Relaxed point defects in Gd2W4O15 (P21/c)

Each is one defect in a periodic cell, named by the atoms that it adds and removes. Nearby atoms may have rearranged, and its site needn't be the most stable one. Unless it was free, the lattice is the bulk crystal's, which may come from another functional.

One interstitial Sc atom (Gd8O60ScW16, net moment 1 μB), relaxed in r2SCAN with the lattice free:
85
Lattice="-3.9112 0.0267 -10.4234 1.029 -9.8705 20.8668 1.0161 9.7734 20.8229" pbc="T T T"
O -2.426 1.286 -4.088
O -2.159 -0.627 -1.861
O -2.922 -3.606 -1.017
W -2.89 2.382 0.107
O -2.969 -1.552 0.999
O -1.954 1.231 1.156
Gd -2.785 -0.235 2.937
O -0.459 0.28 3.059
O -1.779 -2.21 3.639
W -1.809 -3.972 3.675
O -3.059 1.487 4.432
O -1.477 4.804 5.096
O -1.466 -4.902 5.284
O 0.215 -1.509 6.048
O -1.128 2.224 6.735
W -1.174 3.968 6.722
O -2.492 -0.165 7.436
Gd -0.252 0.214 7.495
O -1.882 4.791 8.188
O -1.935 -5.185 8.28
O -1.005 -1.492 9.192
O -0.08 1.478 9.444
Sc -1.123 6.404 9.419
W -0.054 -2.553 10.337
O -2.738 0.089 10.543
O -1.516 6.134 11.189
O -1.176 -3.47 11.333
O 0.117 3.507 11.496
O -2.552 -7.167 12.031
O -2.592 2.747 11.977
W -2.57 -8.923 12.057
W -2.512 0.996 12.124
O -0.796 0.68 12.476
Gd -1.564 4.694 12.704
Gd -1.549 -5.208 12.825
O 0.467 5.48 13.707
O 0.387 -4.363 13.885
O -2.347 -3.662 14.52
O -2.352 6.187 14.474
O -0.515 8.477 14.534
O -0.505 -1.365 14.584
O -1.472 -6.625 14.658
O -1.368 3.237 14.653
W -1.488 7.376 15.511
W -1.467 -2.471 15.567
W -0.421 -7.491 15.792
W -0.35 2.369 15.786
O -0.428 -3.306 16.743
O -1.374 1.27 16.698
O -0.44 6.532 16.678
O 0.445 -6.304 16.843
O 0.488 3.57 16.892
O -2.366 -5.487 17.408
O -2.33 4.323 17.517
Gd -0.341 -4.803 18.547
Gd -0.383 5.087 18.494
O -1.019 -0.439 18.953
W 0.561 8.882 19.238
O 0.804 7.106 19.269
W 0.885 -0.982 19.41
O 0.343 -2.817 19.602
O -2.003 -3.777 19.656
O -0.728 -6.608 19.935
O -0.684 3.379 19.983
W -1.442 -1.959 20.112
W -1.864 2.485 20.971
O -1.499 -1.667 21.835
O -1.047 1.289 22.032
O 0.093 -4.616 22.975
O -0.052 5.083 23.09
Gd -1.742 -0.303 23.715
O 0.512 0.271 23.917
W -0.721 -3.996 24.412
O -0.731 -2.243 24.537
O -2.146 1.39 25.239
O 1.258 -1.573 26.916
O -0.119 2.157 27.621
W -0.123 3.909 27.678
O -1.45 -0.265 28.342
Gd 0.936 0.201 28.416
O 0.616 -1.538 29.951
O 0.947 1.619 30.288
O -1.825 -0.118 31.234
O 1.108 3.587 32.382
O 0.138 0.449 33.133
